Relaxed structures: Fm-3m MgSe(100) on F-43m ScPtSb(100)

5 cells of MgSe(100) on 4 of ScPtSb(100), with [031] along [01-1]; the film is strained by +4.0% and +4.0% in the plane and −2.0% along its normal. The learned potential PET-MAD placed the film on the substrate, for up to three pairs of terminations. DFT then relaxed up to 6 Å on each side of the interface, with the rest of the substrate held and the rest of the film rigid, and the same atoms of each slab alone.

The interface (35 Mg, 28 Pt, 28 Sb, 28 Sc and 35 Se atoms), relaxed in r2SCAN+rVV10:
154
Lattice="0 8.9639 0 -8.9639 0 0 0 0 53.76" pbc="T T F"
Pt -2.237 4.48 7.211
Pt -6.719 8.962 7.211
Sb -2.239 2.065 8.208
Sb -6.719 2.415 8.203
Sb -6.721 6.547 8.208
Sb -2.237 6.897 8.203
Sc -4.448 0.001 8.391
Sc -0.029 0.002 8.389
Sc -8.93 4.483 8.391
Sc -4.511 4.484 8.389
Pt -8.961 2.242 9.91
Pt -4.48 2.243 9.91
Pt -8.962 6.724 9.91
Pt -4.479 6.724 9.91
Sb -8.958 0.001 11.492
Sb -4.483 0.001 11.492
Sc -6.719 2.247 11.47
Sc -2.237 2.239 11.469
Sb -4.476 4.483 11.492
Sb -0.001 4.483 11.492
Sc -6.719 6.721 11.469
Sc -2.237 6.729 11.47
Pt -6.723 0 13.057
Pt -2.241 0 13.057
Pt -6.723 4.482 13.057
Pt -2.241 4.482 13.057
Sc -4.482 0 14.642
Sc 0 0 14.642
Sb -6.723 2.241 14.642
Sb -2.241 2.241 14.642
Sc -4.482 4.482 14.642
Sc 0 4.482 14.642
Sb -6.723 6.723 14.642
Sb -2.241 6.723 14.642
Pt -4.482 2.241 16.226
Pt 0 2.241 16.226
Pt -4.482 6.723 16.226
Pt 0 6.723 16.226
Sb -4.482 0 17.811
Sb 0 0 17.811
Sc -6.723 2.241 17.811
Sc -2.241 2.241 17.811
Sb -4.482 4.482 17.811
Sb 0 4.482 17.811
Sc -6.723 6.723 17.811
Sc -2.241 6.723 17.811
Pt -6.723 0 19.395
Pt -2.241 0 19.395
Pt -6.723 4.482 19.395
Pt -2.241 4.482 19.395
Sc -4.482 0 20.98
Sc 0 0 20.98
Sb -6.723 2.241 20.98
Sb -2.241 2.241 20.98
Sc -4.482 4.482 20.98
Sc 0 4.482 20.98
Sb -6.723 6.723 20.98
Sb -2.241 6.723 20.98
Pt -4.482 2.241 22.564
Pt 0 2.241 22.564
Pt -4.482 6.723 22.564
Pt 0 6.723 22.564
Sc -6.729 2.223 24.14
Sc -2.236 2.259 24.139
Sb -8.954 4.488 24.146
Sc -6.709 6.702 24.141
Sc -2.258 6.743 24.14
Sb -0.013 8.958 24.145
Sb -4.491 0.007 24.151
Sb -4.477 4.475 24.151
Pt -2.274 0.045 25.732
Pt -6.694 4.435 25.735
Pt -2.233 4.5 25.711
Pt -6.735 8.946 25.711
Sb -6.721 2.184 27.307
Sb -2.25 2.297 27.303
Sc -8.948 4.608 27.301
Sb -6.77 6.687 27.284
Sb -2.202 6.759 27.284
Sc -0.024 8.837 27.298
Sc -4.52 0.092 27.382
Sc -4.449 4.391 27.384
Pt -4.486 6.725 28.738
Pt -0.007 2.241 28.802
Se -3.616 4.719 30.308
Se -5.374 8.717 30.313
Mg -4.508 2.241 30.432
Mg -6.463 5.835 30.426
Mg -2.519 7.612 30.429
Mg -7.99 0.374 30.52
Se -1.804 1.19 30.504
Se -7.182 3.291 30.506
Mg -1.005 4.097 30.519
Se -0.011 6.719 30.473
Se -8.035 0.451 33.131
Mg -1.768 1.333 33.126
Se -4.494 2.239 33.113
Mg -7.222 3.145 33.126
Se -0.955 4.025 33.131
Mg -3.656 4.91 33.094
Se -6.247 5.882 33.088
Mg -0.012 6.719 33.114
Se -2.741 7.557 33.088
Mg -5.332 8.53 33.094
Mg -8.082 0.446 35.782
Se -1.807 1.342 35.782
Mg -4.496 2.239 35.782
Se -7.185 3.135 35.782
Mg -0.911 4.031 35.782
Se -3.6 4.928 35.782
Mg -6.289 5.824 35.782
Se -0.014 6.721 35.782
Mg -2.703 7.617 35.782
Se -5.393 8.513 35.782
Se -8.082 0.446 38.453
Mg -1.807 1.342 38.453
Se -4.496 2.239 38.453
Mg -7.185 3.135 38.453
Se -0.911 4.031 38.453
Mg -3.6 4.928 38.453
Se -6.289 5.824 38.453
Mg -0.014 6.721 38.453
Se -2.703 7.617 38.453
Mg -5.393 8.513 38.453
Mg -8.082 0.446 41.125
Se -1.807 1.342 41.125
Mg -4.496 2.239 41.125
Se -7.185 3.135 41.125
Mg -0.911 4.031 41.125
Se -3.6 4.928 41.125
Mg -6.289 5.824 41.125
Se -0.014 6.721 41.125
Mg -2.703 7.617 41.125
Se -5.393 8.513 41.125
Se -8.081 0.441 43.763
Mg -1.795 1.346 43.848
Se -4.496 2.234 43.763
Mg -7.173 3.139 43.848
Se -0.91 4.027 43.763
Mg -3.588 4.932 43.848
Se -6.288 5.819 43.763
Mg -0.002 6.724 43.848
Se -2.703 7.612 43.763
Mg -5.38 8.517 43.848
Mg -8.075 0.45 46.343
Mg -4.489 2.243 46.343
Mg -0.903 4.036 46.343
Mg -6.282 5.829 46.343
Mg -2.696 7.621 46.343
Se -1.804 1.339 46.538
Se -7.182 3.132 46.538
Se -3.597 4.925 46.538
Se -0.011 6.717 46.538
Se -5.389 8.51 46.538

The strained slab of Fm-3m MgSe(100) alone (35 Mg and 35 Se atoms), relaxed in r2SCAN+rVV10:
70
Lattice="0 8.9639 0 -8.9639 0 0 0 0 30.24" pbc="T T F"
Se -1.817 1.338 7.035
Se -7.195 3.131 7.035
Se -3.609 4.924 7.035
Se -0.024 6.717 7.035
Se -5.402 8.509 7.035
Mg -8.09 0.446 7.23
Mg -4.504 2.239 7.23
Mg -0.919 4.031 7.23
Mg -6.297 5.824 7.23
Mg -2.712 7.617 7.23
Mg -1.812 1.341 9.726
Mg -7.191 3.134 9.726
Mg -3.605 4.926 9.726
Mg -0.019 6.719 9.726
Mg -5.398 8.512 9.726
Se -8.091 0.441 9.812
Se -4.506 2.234 9.812
Se -0.92 4.027 9.812
Se -6.298 5.819 9.812
Se -2.713 7.612 9.812
Mg -8.092 0.445 12.449
Se -1.817 1.342 12.449
Mg -4.506 2.238 12.449
Se -7.195 3.135 12.449
Mg -0.921 4.031 12.449
Se -3.61 4.927 12.449
Mg -6.299 5.824 12.449
Se -0.024 6.72 12.449
Mg -2.713 7.616 12.449
Se -5.403 8.513 12.449
Se -8.092 0.445 15.12
Mg -1.817 1.342 15.12
Se -4.506 2.238 15.12
Mg -7.195 3.135 15.12
Se -0.921 4.031 15.12
Mg -3.61 4.927 15.12
Se -6.299 5.824 15.12
Mg -0.024 6.72 15.12
Se -2.713 7.616 15.12
Mg -5.403 8.513 15.12
Mg -8.092 0.445 17.792
Se -1.817 1.342 17.792
Mg -4.506 2.238 17.792
Se -7.195 3.135 17.792
Mg -0.921 4.031 17.792
Se -3.61 4.927 17.792
Mg -6.299 5.824 17.792
Se -0.024 6.72 17.792
Mg -2.713 7.616 17.792
Se -5.403 8.513 17.792
Se -8.091 0.441 20.43
Se -4.506 2.233 20.43
Se -0.92 4.026 20.43
Se -6.298 5.819 20.43
Se -2.713 7.612 20.43
Mg -1.805 1.346 20.515
Mg -7.183 3.139 20.515
Mg -3.598 4.931 20.515
Mg -0.012 6.724 20.515
Mg -5.39 8.517 20.515
Mg -8.085 0.45 23.01
Mg -4.499 2.243 23.01
Mg -0.913 4.036 23.01
Mg -6.292 5.828 23.01
Mg -2.706 7.621 23.01
Se -1.814 1.339 23.205
Se -7.192 3.131 23.205
Se -3.607 4.924 23.205
Se -0.021 6.717 23.205
Se -5.399 8.51 23.205
